Relaxed crystal structures

VF2 (Pbcn), relaxed in r2SCAN+U:
{"group": "Pbcn", "cell": {"a": 4.711, "b": 5.861, "c": 10.734}, "sites": [["V", "4a", 0, 0, 0], ["V", "4c", 0, 0.2928, 0.25], ["F", "8d", 0.2202, 0.2712, 0.0819], ["F", "8d", 0.7654, 0.0322, 0.1659]]}
